Relaxed surfaces of AlCd4Se18Mg12Tl2In (Pm)

Miller indices refer to the conventional cell with roughly a = 7.2 Å, b = 4.2 Å, c = 34.0 Å, beta = 90.0°. A slab's termination, or an adsorbate's site, needn't be the most stable one. Unless it was free, the lattice is the bulk crystal's, which may come from another functional.

A (001) slab (1 Al, 4 Cd, 1 In, 12 Mg, 18 Se and 2 Tl atoms), relaxed in r2SCAN with the first 28 atoms held:
38
Lattice="4.1875 0 0 0 7.2711 0 0 0 48.4948" pbc="T T F"
Se 2.094 1.853 13.066
Se 0 5.469 13.083
Mg 0 3.049 13.936
Mg 2.094 6.701 13.897
Se 0 2.999 16.522
Se 2.094 6.767 16.47
Mg 2.094 1.854 17.442
Cd 0 5.482 17.399
Se 2.094 1.834 20.031
Se 0 5.491 20.051
Mg 0 3.07 20.863
Mg 2.094 6.683 20.894
Se 0 3.17 23.44
Se 2.094 6.55 23.501
Al 0 5.401 24.488
Cd 2.094 1.873 24.635
Cd 0 5.479 27.111
In 2.094 1.76 27.355
Se 0 3.048 28.489
Se 2.094 6.617 28.46
Mg 2.094 6.626 31.028
Mg 0 3.027 31.068
Se 2.094 1.786 31.861
Se 0 5.439 31.943
Cd 2.094 1.788 34.502
Mg 0 5.444 34.512
Se 2.094 6.591 35.437
Se 0 3.07 35.46
Tl 2.094 4.365 7.597
Se 0 3.112 9.549
Se 2.094 6.66 9.568
Mg 2.094 1.806 10.467
Mg 0 5.532 10.547
Mg 2.094 6.594 37.978
Mg 0 3.071 38.057
Se 2.094 1.752 38.947
Se 0 5.481 38.975
Tl 0 0.523 40.92

A (001) slab (1 Al, 4 Cd, 1 In, 12 Mg, 18 Se and 2 Tl atoms), relaxed in r2SCAN with the first 26 atoms held:
38
Lattice="4.1875 0 0 0 7.2711 0 0 0 46.1469" pbc="T T F"
Mg 2.094 6.701 11.543
Mg 0 3.049 11.582
Se 2.094 6.767 14.116
Se 0 2.999 14.169
Cd 0 5.482 15.045
Mg 2.094 1.854 15.089
Se 2.094 1.834 17.677
Se 0 5.491 17.697
Mg 0 3.07 18.509
Mg 2.094 6.683 18.54
Se 0 3.17 21.087
Se 2.094 6.55 21.147
Al 0 5.401 22.134
Cd 2.094 1.873 22.281
Cd 0 5.479 24.757
In 2.094 1.76 25.002
Se 0 3.048 26.135
Se 2.094 6.617 26.106
Mg 0 3.027 28.715
Mg 2.094 6.626 28.674
Se 2.094 1.786 29.508
Se 0 5.439 29.589
Cd 2.094 1.788 32.148
Mg 0 5.444 32.159
Se 0 3.07 33.106
Se 2.094 6.591 33.083
Se 0 3.082 7.264
Se 2.094 6.716 7.634
Mg 2.094 1.941 8.106
Mg 0 5.412 8.188
Se 2.094 1.857 10.749
Se 0 5.465 10.813
Mg 0 3.008 35.641
Mg 2.094 6.56 35.628
Se 2.094 1.754 36.546
Se 0 5.415 36.661
Tl 0 0.178 38.906
Tl 2.094 3.357 39.069

A (001) slab (1 Al, 4 Cd, 1 In, 12 Mg, 18 Se and 2 Tl atoms), relaxed in r2SCAN with the first 26 atoms held:
38
Lattice="4.1875 0 0 0 7.2711 0 0 0 46.1469" pbc="T T F"
Mg 2.094 6.701 11.543
Mg 0 3.049 11.582
Se 2.094 6.767 14.116
Se 0 2.999 14.169
Cd 0 5.482 15.045
Mg 2.094 1.854 15.089
Se 2.094 1.834 17.677
Se 0 5.491 17.697
Mg 0 3.07 18.509
Mg 2.094 6.683 18.54
Se 0 3.17 21.087
Se 2.094 6.55 21.147
Al 0 5.401 22.134
Cd 2.094 1.873 22.281
Cd 0 5.479 24.757
In 2.094 1.76 25.002
Se 0 3.048 26.135
Se 2.094 6.617 26.106
Mg 0 3.027 28.715
Mg 2.094 6.626 28.674
Se 2.094 1.786 29.508
Se 0 5.439 29.589
Cd 2.094 1.788 32.148
Mg 0 5.444 32.159
Se 0 3.07 33.106
Se 2.094 6.591 33.083
Se 0 3.068 7.401
Se 2.094 6.699 7.481
Mg 2.094 1.867 8.128
Mg 0 5.469 8.165
Se 2.094 1.854 10.761
Se 0 5.468 10.794
Mg 0 3.017 35.642
Mg 2.094 6.528 35.634
Se 2.094 1.737 36.512
Se 0 5.408 36.693
Tl 0 0.279 38.889
Tl 2.094 3.212 39.097
